Relaxed surfaces of TiO2 (Pbca)

Miller indices refer to the conventional cell with roughly a = 18.9 Å, b = 4.9 Å, c = 5.0 Å. A slab's termination, or an adsorbate's site, needn't be the most stable one. Unless it was free, the lattice is the bulk crystal's, which may come from another functional.

A (411) slab (128 O and 64 Ti atoms), relaxed in r2SCAN:
192
Lattice="6.9822 0 0 -0.4161 23.5364 0 0 0 25.99" pbc="T T F"
O 1.995 0.353 7.368
O 1.459 5.214 7.358
O 3.739 2.468 7.518
O 0.132 2.676 7.702
O 5.615 10.658 7.709
O 5.882 17.623 7.811
O 6.244 22.589 7.758
O 0.659 19.825 7.895
O 0.937 7.927 8.048
Ti 2.172 3.768 8.078
O 4.293 8.166 8.136
O 4.063 19.889 8.124
O 3.852 4.724 8.218
Ti 0.462 0.869 8.253
Ti 5.31 3.314 8.337
O 3.542 16.267 8.277
O 4.932 13.526 8.363
Ti 3.401 0.804 8.497
O 6.113 5.211 8.459
O 1.771 13.6 8.54
Ti 6.159 21.03 8.542
Ti 6.312 9.17 8.641
O 3.211 10.756 8.747
Ti 4.344 18.068 8.702
O 5.444 1.247 8.821
Ti 2.45 8.855 8.838
O 0.937 10.196 8.766
Ti 2.291 20.487 8.81
Ti 0.728 6.154 8.88
Ti 4.562 6.429 8.872
Ti 4.933 11.642 9.012
Ti 3.359 14.663 9.028
Ti 0.309 18.043 8.962
O 3 22.36 8.986
O 2.005 1.851 9.237
O 2.259 18.536 9.249
O 2.717 6.836 9.419
Ti 1.756 11.916 9.361
O 0.286 16.098 9.439
Ti 6.402 14.385 9.459
O 6.132 7.373 9.607
O 1.494 4.417 9.668
O 0.626 21.354 9.718
O 6.7 12.43 9.783
O 5.911 19.024 9.757
O 5.522 9.995 10.091
O 5.217 21.67 10.119
O 0.336 0.366 10.204
O 5.072 3.265 10.166
O 3.3 12.709 10.282
O 4.896 15.049 10.252
O 3.78 0.741 10.563
O 4.154 17.661 10.641
O 2.867 20.483 10.639
O 2.198 8.842 10.658
O 2.524 15.416 10.654
Ti 5.744 1.473 10.818
O 4.512 5.824 10.802
Ti 3.624 22.314 10.876
O 0.85 6.283 11.009
O 0.77 17.962 11.057
Ti 1.891 1.295 11.173
O 0.35 2.532 11.235
O 1.466 11.368 11.24
O 0.18 14.298 11.205
Ti -0.19 22.064 11.287
Ti 2.898 7.061 11.363
Ti 2.581 18.741 11.361
O 2.735 3.061 11.517
Ti 1.152 4.305 11.547
Ti 0.988 16.049 11.468
O 1.682 22.84 11.605
Ti 6.061 6.843 11.657
O 4.458 8.078 11.677
Ti 5.74 18.567 11.673
Ti 4.286 4.058 11.825
O 5.14 11.77 11.761
O 6.824 8.631 11.94
Ti -0.077 12.501 11.92
Ti 4.097 15.86 11.853
O 6.52 20.331 11.935
O 5.237 23.266 11.923
Ti 5.283 9.852 12.092
O 5.92 16.598 12.09
O 6.328 4.81 12.192
Ti 3.145 12.323 12.151
O 5.015 2.319 12.449
O 2.716 5.305 12.36
Ti 1.427 9.632 12.369
O 3.871 14.12 12.487
O 2.566 16.954 12.528
O 4.174 19.166 12.5
O 3.325 10.358 12.618
O 2.108 7.872 12.925
O 1.833 19.61 12.947
O 3.475 21.832 12.925
O 1.554 12.977 13.043
O 1.695 1.178 13.065
O -0.088 10.755 13.065
O 0.062 22.229 13.372
O 5.77 6.732 13.541
O 6.196 13.42 13.49
O 0.821 15.633 13.462
O 6.498 18.467 13.503
O 1.087 3.745 13.63
Ti 1.961 22.954 13.621
O 4.457 4.24 13.798
Ti 0.242 20.263 13.839
O 4.449 15.989 13.9
Ti 5.086 22.734 13.898
O 3.962 0.419 14.05
O 5.132 9.321 14.067
O 3.849 12.255 14.055
Ti 6.273 16.727 14.137
Ti 3.464 20.085 14.07
Ti 6.5 4.992 14.165
O 5.23 20.816 14.229
O 6.327 0.973 14.313
Ti 4.724 2.207 14.333
Ti 4.629 14.02 14.317
Ti 2.651 4.745 14.443
O 1.705 9.747 14.385
O 1.068 5.989 14.473
Ti 2.399 16.537 14.522
Ti 0.905 1.989 14.627
Ti 0.806 13.845 14.629
Ti 3.577 10.523 14.703
O 3.453 6.518 14.755
Ti 1.912 7.755 14.817
O 3.207 18.289 14.785
O 1.921 21.218 14.75
O 2.617 14.624 14.933
O 2.954 2.767 14.981
Ti 6.746 10.273 15.114
O 6.273 3.227 15.188
Ti 5.041 7.577 15.172
O 1.605 0.208 15.332
O 6.216 14.925 15.349
O 0.863 17.17 15.336
O 0.023 8.309 15.427
O 0.52 12.103 15.351
O 5.474 17.538 15.738
O 0.087 19.877 15.708
O 5.714 5.786 15.824
O 3.467 8.684 15.786
O 5.152 10.917 15.871
O 4.847 22.591 15.899
O 4.459 13.562 16.233
O 3.669 20.157 16.207
O 2.309 4.634 16.322
O 2.761 11.233 16.272
O 4.654 1.677 16.383
Ti 3.967 18.202 16.531
O 1.086 2.214 16.571
O 3.101 16.488 16.551
Ti 1.632 20.67 16.629
O 1.128 14.05 16.741
O 1.799 7.2 16.753
O 0.387 10.227 17.004
Ti 3.078 14.544 17.028
Ti 0.028 17.923 16.962
Ti 5.436 20.945 16.978
Ti 6.223 2.621 17.118
Ti 3.075 2.897 17.11
Ti 1.353 0.195 17.152
O 5.341 7.803 17.169
Ti 1.096 12.099 17.18
O 0.176 21.83 17.243
O 2.45 22.391 17.224
Ti 6.026 14.519 17.288
Ti 4.057 23.416 17.349
Ti 4.211 11.557 17.448
O 1.616 18.987 17.45
O 4.672 3.839 17.531
Ti 0.402 8.247 17.493
O 5.437 19.061 17.627
Ti 5.476 5.736 17.653
Ti 3.341 8.181 17.737
O -0.155 16.32 17.713
O -0.048 4.326 17.772
O 6.492 0.884 17.854
O 2.866 1.123 17.942
Ti 1.631 5.283 17.912
O 6.306 12.698 17.866
O 2.728 12.762 18.095
O 4.125 9.997 18.232
O 4.487 14.964 18.179
O 3.671 6.374 18.288
O 4.755 21.928 18.281
O 0.064 6.583 18.472
O 2.344 3.836 18.632
O 1.808 8.697 18.622

A (411) slab (128 O and 64 Ti atoms), relaxed in r2SCAN:
192
Lattice="6.9822 0 0 -0.4161 23.5364 0 0 0 26.9552" pbc="T T F"
O 5.122 2.825 7.767
O 1.621 4.978 7.772
O 0.378 0.074 8.034
O 5.162 21.583 8.041
O 3.798 0.393 8.264
O 2.539 15.64 8.364
O 2.759 20.461 8.373
O 4.221 5.672 8.53
O 0.356 6.966 8.467
O 4.176 17.837 8.477
Ti 5.773 1.321 8.599
O 0.502 2.269 8.656
O 0.146 14.408 8.721
O 0.901 17.928 8.697
Ti 2.107 6.517 8.786
O 0.103 9.51 8.775
O 1.602 11.716 8.846
Ti 1.977 0.978 8.916
O 4.776 8.38 8.875
O 5.341 11.805 8.946
Ti 3.648 22.115 8.884
O 2.834 2.869 9.115
Ti 4.48 3.834 9.14
Ti 1.195 3.936 9.136
Ti 5.63 6.805 9.111
Ti -0.372 22.102 9.15
Ti 1.024 16.127 9.243
Ti 2.612 18.88 9.152
Ti 0.003 12.813 9.452
Ti 3.953 16.071 9.513
Ti 5.717 18.567 9.515
O 1.672 22.591 9.471
Ti 5.469 10.04 9.553
O -0.331 20.239 9.643
O 6.371 4.652 9.686
O 5.886 16.622 9.775
O 5.232 23.189 9.849
Ti 1.429 9.954 9.91
Ti 3.087 12.482 9.863
O 3.959 14.165 9.931
O 5.223 2.187 10.136
O 2.205 5.351 10.101
O 3.34 10.497 10.121
O 1.965 8.002 10.25
O 2.56 16.993 10.364
O 4.213 19.269 10.371
O 1.687 1.062 10.745
O -0.1 10.867 10.718
O 1.548 13.164 10.699
O 1.838 19.589 10.816
O 3.549 21.752 10.871
O 5.686 6.746 10.967
O 6.145 13.467 11.111
O 0.759 15.683 11.198
O 0.012 22.136 11.232
O 1.086 3.62 11.306
O 4.346 4.173 11.257
O 6.459 18.451 11.31
O 5.102 9.361 11.488
Ti 1.968 22.875 11.486
Ti 6.434 4.94 11.646
O 3.792 12.304 11.619
O 4.417 15.963 11.606
Ti 0.29 20.22 11.644
O 3.981 0.4 11.833
Ti 5.112 22.714 11.842
O 1.709 9.778 11.922
Ti 6.216 16.696 11.923
Ti 4.755 2.2 12
Ti 2.609 4.717 12.026
Ti 4.607 14.048 11.961
Ti 3.41 20.03 11.994
O 6.345 0.941 12.082
O 0.949 5.987 12.083
O 3.341 6.558 12.167
Ti 1.841 7.734 12.184
Ti 3.57 10.463 12.205
Ti 0.88 1.966 12.342
Ti 0.725 13.827 12.315
Ti 2.341 16.531 12.274
O 5.31 20.728 12.308
Ti 4.985 7.557 12.606
Ti 6.678 10.285 12.555
O 2.544 14.572 12.592
O 3.158 18.275 12.582
O 1.877 21.172 12.616
O 2.986 2.703 12.677
O 6.222 3.245 12.773
O -0.086 8.31 12.892
O 0.467 12.075 12.893
O 1.65 0.223 13.063
O 6.167 14.905 13.052
O 0.808 17.136 13.123
O 5.59 5.797 13.221
O 3.454 8.692 13.262
O 5.119 10.909 13.379
O 5.459 17.538 13.576
O 0.142 19.755 13.693
O 4.987 22.651 13.734
O 2.787 11.312 13.832
O 2.361 4.688 13.892
O 4.41 13.543 13.904
O 3.128 16.373 14.063
O 3.681 20.138 14.063
O 4.772 1.666 14.183
O 1.025 2.209 14.278
O 1.718 7.276 14.339
Ti 5.593 20.891 14.349
O 0.437 10.172 14.373
O 1.052 13.876 14.363
Ti 3.899 18.162 14.4
Ti 3.131 2.945 14.613
O 5.267 7.719 14.648
Ti 2.87 14.62 14.64
Ti 1.254 11.916 14.682
Ti 0.025 17.985 14.751
Ti 1.754 20.714 14.771
O 0.254 21.89 14.789
Ti 1.403 0.194 14.929
O 4.648 3.971 14.873
O 2.646 22.46 14.872
Ti 6.238 2.711 14.955
Ti 0.186 8.418 14.961
Ti 4.361 11.751 15.032
Ti 5.971 14.399 14.994
O 1.886 18.669 15.033
O 0.03 4.512 15.123
Ti 5.465 5.734 15.113
Ti 3.305 8.227 15.311
O 6.161 12.485 15.349
O -0.197 16.144 15.336
Ti 4.143 23.507 15.31
Ti 1.627 5.573 15.47
O 5.475 19.087 15.467
O 2.925 1.292 15.649
O 4.119 9.996 15.645
O 6.648 0.738 15.698
O 3.583 6.312 15.723
O 2.836 12.765 15.758
O 4.433 14.981 15.844
O 4.891 21.702 15.989
O 0.046 6.696 16.084
O 1.757 8.859 16.139
O 2.324 3.85 16.21
O 3.695 17.58 16.237
O 2.048 15.283 16.256
O 6.365 9.179 16.585
O 1.036 11.455 16.591
O 1.63 20.445 16.706
O 5.77 2.724 16.819
O 0.255 17.951 16.834
O 1.391 23.096 16.854
O 6.618 14.283 17.024
Ti 2.166 18.494 17.045
O 5.345 5.258 17.106
Ti 0.508 15.966 17.092
O 4.692 11.826 17.181
O 4.622 0.259 17.269
O 3.926 8.209 17.312
Ti 4.86 9.881 17.44
Ti 6.625 12.377 17.442
Ti 5.108 18.407 17.402
O 1.923 5.856 17.485
Ti 3.592 15.634 17.503
Ti 2.571 12.32 17.713
Ti 2.816 0.975 17.819
Ti 6.513 1.077 17.815
O 1.177 2.043 17.841
Ti 3.968 6.345 17.806
Ti 0.983 9.568 17.804
Ti 4.948 21.643 17.844
Ti 2.034 3.933 18.039
O 5.237 16.642 18.009
Ti -0.053 6.333 18.071
O 1.993 16.731 18.11
O 5.801 20.067 18.08
O 3.449 14.04 18.234
O 3.492 18.938 18.18
Ti 1.488 21.93 18.169
O 3.509 2.642 18.3
O 2.694 10.52 18.258
Ti 5.22 3.59 18.356
O 6.356 22.776 18.425
O 6.402 10.611 18.478
O 3.239 21.481 18.488
O 0.836 7.987 18.582
O 1.056 12.808 18.591
O 0.213 4.518 18.691
O 3.633 4.837 18.921
O 5.416 6.865 18.914
O 5.871 2.086 19.188
O 1.974 23.47 19.184

A (211) slab (128 O and 64 Ti atoms), relaxed in r2SCAN with the first 84 atoms held:
192
Lattice="6.9822 0 0 -0.2081 20.195 0 0 0 28.4669" pbc="T T F"
O 0.999 15.471 11.585
O 4.706 5.297 11.793
O 1.047 5.834 11.817
Ti 5.404 9.491 11.817
O 5.301 2.67 11.932
O 1.684 12.775 11.913
O 4.658 15.895 11.916
Ti 3.086 6.629 11.966
O 4.62 7.7 11.965
Ti 6.473 16.726 11.966
O -0.009 8.297 12.123
O 3.399 18.387 12.142
Ti 1.559 9.365 12.158
O 3.489 10.163 12.221
O 6.314 13.331 12.179
Ti 6.214 6.5 12.317
Ti 2.619 16.597 12.317
O -0.045 10.673 12.455
O 0.461 20.07 12.737
Ti 1.392 4.048 12.875
Ti 4.779 14.145 12.875
O 4.117 0.385 12.972
Ti 6.047 1.183 13.034
O 3.999 12.356 13.05
O 1.084 17.412 13.013
O 0.633 2.251 13.07
O 2.986 2.847 13.227
Ti 4.521 3.919 13.226
Ti 0.925 14.016 13.226
O 2.305 7.878 13.26
O 2.74 14.848 13.277
O 5.714 17.968 13.28
Ti 2.203 1.057 13.375
O 6.56 4.714 13.376
O 2.9 5.251 13.4
O 6.4 15.272 13.607
O 5.244 9.545 13.899
Ti 4.146 18.804 13.945
O 5.889 6.909 14.114
O 1.795 10.085 14.051
O 3.411 16.998 14.139
Ti 3.71 10.858 14.18
O 0.6 12.539 14.328
Ti 0.301 18.679 14.287
O 5.313 2.433 14.353
O 2.216 19.452 14.416
Ti 6.848 10.732 14.521
O 5.749 19.992 14.568
O 4.594 14.265 14.86
O 1.319 4.091 15.067
O 4.642 4.628 15.091
Ti 2.017 8.285 15.091
O 1.914 1.464 15.207
Ti 6.681 5.423 15.241
O 1.233 6.495 15.24
O 5.279 11.569 15.187
O 1.271 14.689 15.19
Ti 3.086 15.52 15.241
O 3.586 7.091 15.397
Ti 5.154 8.159 15.433
O 0.012 17.181 15.417
O 0.102 8.957 15.495
O 2.927 12.125 15.454
Ti 2.827 5.294 15.592
Ti 6.214 15.391 15.592
O 3.55 9.467 15.73
O 4.056 18.864 16.012
Ti 4.987 2.842 16.15
Ti 1.392 12.939 16.15
O 0.522 19.374 16.246
O 4.229 1.045 16.344
O 0.612 11.15 16.324
O 4.68 16.206 16.288
Ti 2.452 20.172 16.308
O 6.581 1.641 16.502
Ti 1.134 2.713 16.5
O 5.901 6.672 16.535
Ti 4.521 12.81 16.5
O 6.335 13.642 16.551
O 2.327 16.762 16.554
Ti 5.59 20.046 16.65
O 3.173 3.508 16.65
O 6.495 4.045 16.674
O 3.013 14.066 16.882
O 1.881 11.924 7.332
O 4.893 11.861 7.288
O 5.727 8.913 7.354
O 0.324 14.493 7.487
Ti 3.367 12.877 7.958
Ti 6.423 12.994 8.035
O 4.956 6.415 8.226
O 4.334 16.907 8.206
O 3.279 9.368 8.402
Ti 5.11 10.142 8.367
O 1.066 6.485 8.513
O 4.939 13.991 8.479
O 1.136 16.987 8.476
O 0.985 8.844 8.604
O 1.771 3.739 8.655
Ti 6.353 7.599 8.714
Ti 1.726 10.598 8.672
O 6.813 11.182 8.785
O 2.643 14.47 8.78
O 6.739 19.45 8.75
Ti 2.873 17.687 8.997
Ti 2.453 7.735 9.051
Ti 0.918 15.232 9.062
Ti 5.94 17.907 9.103
O 3.271 11.769 9.355
O 4.032 1.231 9.563
O 4.14 3.538 9.614
O 0.477 1.645 9.723
Ti 4.848 5.287 9.7
O 0.202 13.429 9.704
O 4.395 18.748 9.717
Ti 2.469 2.459 9.806
O 6.416 4.071 9.782
Ti 1.068 4.975 9.774
O 5.566 8.968 9.854
Ti 4.318 15.198 9.89
O 6.091 15.959 9.863
O 2.096 19.23 9.894
O 3.047 6.031 10.031
Ti 5.594 2.254 10.136
O 6.261 6.516 10.274
O 2.897 16.462 10.344
Ti 0.47 20.063 10.445
O 1.547 10.7 10.612
O 2.302 8.17 10.8
O 6.712 18.183 10.834
O 5.243 11.242 10.863
Ti -0.021 12.006 10.955
O 4.024 13.729 11.004
Ti 3.644 19.985 10.995
O 5.791 0.45 11.146
O 1.889 3.682 11.087
O 2.318 1.004 11.301
Ti 3.237 11.957 11.33
Ti 0.774 17.58 17.137
O 1.902 8.337 17.166
O 5.411 8.891 17.321
O 2.331 5.659 17.38
Ti 0.367 9.552 17.472
O -0.012 15.808 17.463
Ti 4.032 17.53 17.511
O 4.281 11.354 17.633
O 5.75 18.295 17.604
O 1.917 1.172 17.667
O 2.465 18.837 17.855
Ti 3.542 9.474 18.022
O 1.114 13.075 18.123
O 4.941 2.826 18.192
Ti 5.608 7.088 18.331
O 1.173 3.311 18.436
O 5.635 0.373 18.613
O 1.916 10.307 18.573
O 4.903 13.578 18.603
Ti 6.675 14.339 18.577
Ti 3.151 4.366 18.693
O 4.785 5.271 18.685
Ti 1.75 6.882 18.661
O 3.742 7.697 18.744
O 6.598 10.789 18.75
Ti 6.354 4.054 18.767
O 3.81 16.107 18.763
O 0.079 5.804 18.853
O 0.187 8.11 18.904
O 0.741 17.767 19.111
Ti 1.766 1.607 19.415
Ti 5.053 11.629 19.364
Ti 3.094 14.305 19.405
Ti 1.138 11.85 19.47
O 4.254 10.086 19.717
O 1.368 15.067 19.686
O 4.18 18.354 19.682
Ti 4.848 1.742 19.753
O 2.448 5.602 19.812
Ti 2.285 18.939 19.795
O 3.234 0.498 19.863
O 3.153 2.856 19.954
O 2.875 12.55 19.99
O 6.055 15.546 19.988
Ti 5.884 19.395 20.1
O 0.732 20.169 20.065
O 6.245 2.927 20.241
O 6.659 12.629 20.261
Ti 4.57 16.543 20.432
Ti 0.645 16.659 20.509
O 3.687 15.044 20.98
O 5.474 0.428 21.113
O 2.13 17.612 21.135
O 6.1 17.676 21.179

A (410) slab (128 O and 64 Ti atoms), relaxed in r2SCAN:
192
Lattice="5.0102 0 0 0 27.1573 0 0 0 27.0206" pbc="T T F"
O 4.164 0.509 7.447
O 1.547 0.575 7.393
O 0.082 7.268 7.42
O 2.468 7.423 7.382
O 3.352 14.088 7.447
O 0.958 14.154 7.393
O 2.423 20.847 7.42
O 0.037 21.002 7.382
O 2.71 4.658 7.496
O 3.59 11.349 7.546
O 4.806 18.237 7.496
O 3.925 24.928 7.546
O 0.27 4.006 7.713
O 1.131 10.783 7.738
O 2.235 17.585 7.713
O 1.374 24.362 7.738
Ti 1.197 8.865 7.849
Ti 1.308 22.444 7.849
Ti 0.306 2.082 7.856
Ti 1.21 5.769 7.934
Ti 2.199 15.661 7.856
Ti 1.295 19.348 7.934
Ti 2.26 12.575 7.966
Ti 0.245 26.154 7.966
O 3.714 2.4 8.791
O 4.593 9.16 8.804
O 3.802 15.978 8.791
O 2.923 22.739 8.804
Ti 2.794 0.693 8.881
Ti 3.677 7.481 8.864
Ti 4.721 14.272 8.881
Ti 3.838 21.059 8.864
Ti 3.623 4.333 8.991
Ti 4.613 11.096 9.029
Ti 3.893 17.911 8.991
Ti 2.902 24.674 9.029
O 1.258 1.947 9.35
O 1.247 15.526 9.35
O 4.805 5.864 9.351
O 2.12 8.736 9.359
O 0.916 12.646 9.416
O 2.71 19.442 9.351
O 0.385 22.314 9.359
O 1.589 26.224 9.416
O 2.299 5.954 9.489
O 3.432 12.759 9.492
O 0.206 19.533 9.489
O 4.083 26.337 9.492
O 2.62 3.88 10.719
O 3.376 10.615 10.741
O 4.895 17.459 10.719
O 4.139 24.194 10.741
O 0.137 3.784 10.842
O 0.879 10.574 10.788
O 2.368 17.363 10.842
O 1.627 24.153 10.788
O 2.865 1.063 10.908
O 3.709 7.834 10.913
O 4.651 14.642 10.908
O 3.806 21.412 10.913
Ti 1.238 5.413 11.116
Ti 2.143 12.189 11.099
Ti 1.267 18.992 11.116
Ti 0.362 25.768 11.099
Ti 1.245 2.227 11.312
Ti 2.15 9.026 11.302
Ti 1.26 15.806 11.312
Ti 0.355 22.605 11.302
O 0.382 0.552 11.422
O 1.202 7.356 11.415
O 2.123 14.13 11.422
O 1.303 20.935 11.415
O 4.61 5.698 12.191
O 3.732 12.476 12.215
O 2.905 19.277 12.191
O 3.783 26.055 12.215
Ti 3.759 4.034 12.339
Ti 3.757 17.613 12.339
Ti 4.659 10.815 12.35
Ti 2.857 24.394 12.35
Ti 3.742 0.829 12.515
Ti 4.621 7.629 12.525
Ti 3.774 14.408 12.515
Ti 2.895 21.207 12.525
O 2.119 5.179 12.704
O 1.231 11.981 12.71
O 0.386 18.758 12.704
O 1.274 25.56 12.71
O 4.875 2.451 12.818
O 3.377 9.274 12.84
O 2.64 16.03 12.818
O 4.139 22.853 12.84
O 2.387 2.418 12.879
O 0.863 9.22 12.891
O 0.118 15.996 12.879
O 1.642 22.798 12.891
O 2.623 0.356 14.142
O 3.368 7.133 14.129
O 4.892 13.935 14.142
O 4.147 20.712 14.129
O 0.135 0.323 14.203
O 0.872 7.079 14.18
O 2.37 13.901 14.203
O 1.633 20.658 14.18
O 3.737 4.372 14.31
O 4.624 11.174 14.317
O 3.779 17.951 14.31
O 2.891 24.753 14.317
Ti 1.269 1.945 14.506
Ti 2.116 8.724 14.495
Ti 1.236 15.524 14.506
Ti 0.389 22.303 14.495
Ti 2.154 5.538 14.67
Ti 1.254 12.319 14.681
Ti 0.352 19.116 14.67
Ti 1.251 25.897 14.681
O 1.227 3.876 14.805
O 2.105 10.655 14.83
O 1.278 17.455 14.805
O 0.4 24.234 14.83
O 4.628 2.222 15.598
O 3.707 8.997 15.606
O 2.888 15.801 15.598
O 3.808 22.575 15.606
Ti 3.765 0.547 15.708
Ti 4.655 7.327 15.719
Ti 3.75 14.125 15.708
Ti 2.86 20.905 15.719
Ti 4.648 4.164 15.921
Ti 3.743 10.94 15.905
Ti 2.867 17.743 15.921
Ti 3.772 24.519 15.905
O 2.146 1.711 16.113
O 1.204 8.519 16.108
O 0.359 15.29 16.113
O 1.301 22.098 16.108
O 3.384 5.779 16.232
O 2.642 12.569 16.178
O 4.132 19.357 16.232
O 4.873 26.148 16.178
O 0.871 5.737 16.279
O 0.115 12.473 16.302
O 1.634 19.316 16.279
O 2.39 26.052 16.302
O 0.927 3.594 17.528
O 4.804 10.399 17.532
O 1.578 17.173 17.528
O 2.711 23.977 17.532
O 3.421 3.707 17.605
O 4.095 17.286 17.605
O 3.752 0.827 17.671
O 4.625 7.617 17.661
O 2.3 10.489 17.669
O 3.763 14.406 17.671
O 2.89 21.196 17.661
O 0.205 24.068 17.669
Ti 2.108 5.257 17.991
Ti 1.118 12.02 18.03
Ti 0.397 18.836 17.991
Ti 1.387 25.599 18.03
Ti 2.216 2.081 18.139
Ti 0.289 15.66 18.139
O 1.297 0.375 18.229
O 2.088 7.192 18.216
Ti 1.172 8.872 18.157
O 1.209 13.953 18.229
O 0.418 20.771 18.216
Ti 1.333 22.451 18.157
Ti 4.765 3.778 19.054
Ti 3.715 10.584 19.087
Ti 2.75 17.356 19.054
Ti 3.8 24.162 19.087
Ti 4.704 0.692 19.164
Ti 3.702 7.488 19.171
Ti 2.811 14.271 19.164
Ti 3.813 21.066 19.171
O 3.636 5.57 19.282
O 2.776 12.347 19.308
O 3.879 19.149 19.282
O 4.74 25.925 19.308
O 1.085 5.004 19.475
O 0.204 11.695 19.524
O 1.42 18.582 19.475
O 2.301 25.273 19.524
O 3.463 2.199 19.628
O 0.847 2.265 19.573
O 4.973 8.929 19.638
O 2.587 9.085 19.601
O 1.659 15.844 19.573
O 4.052 15.778 19.628
O 2.543 22.508 19.638
O 4.928 22.664 19.601
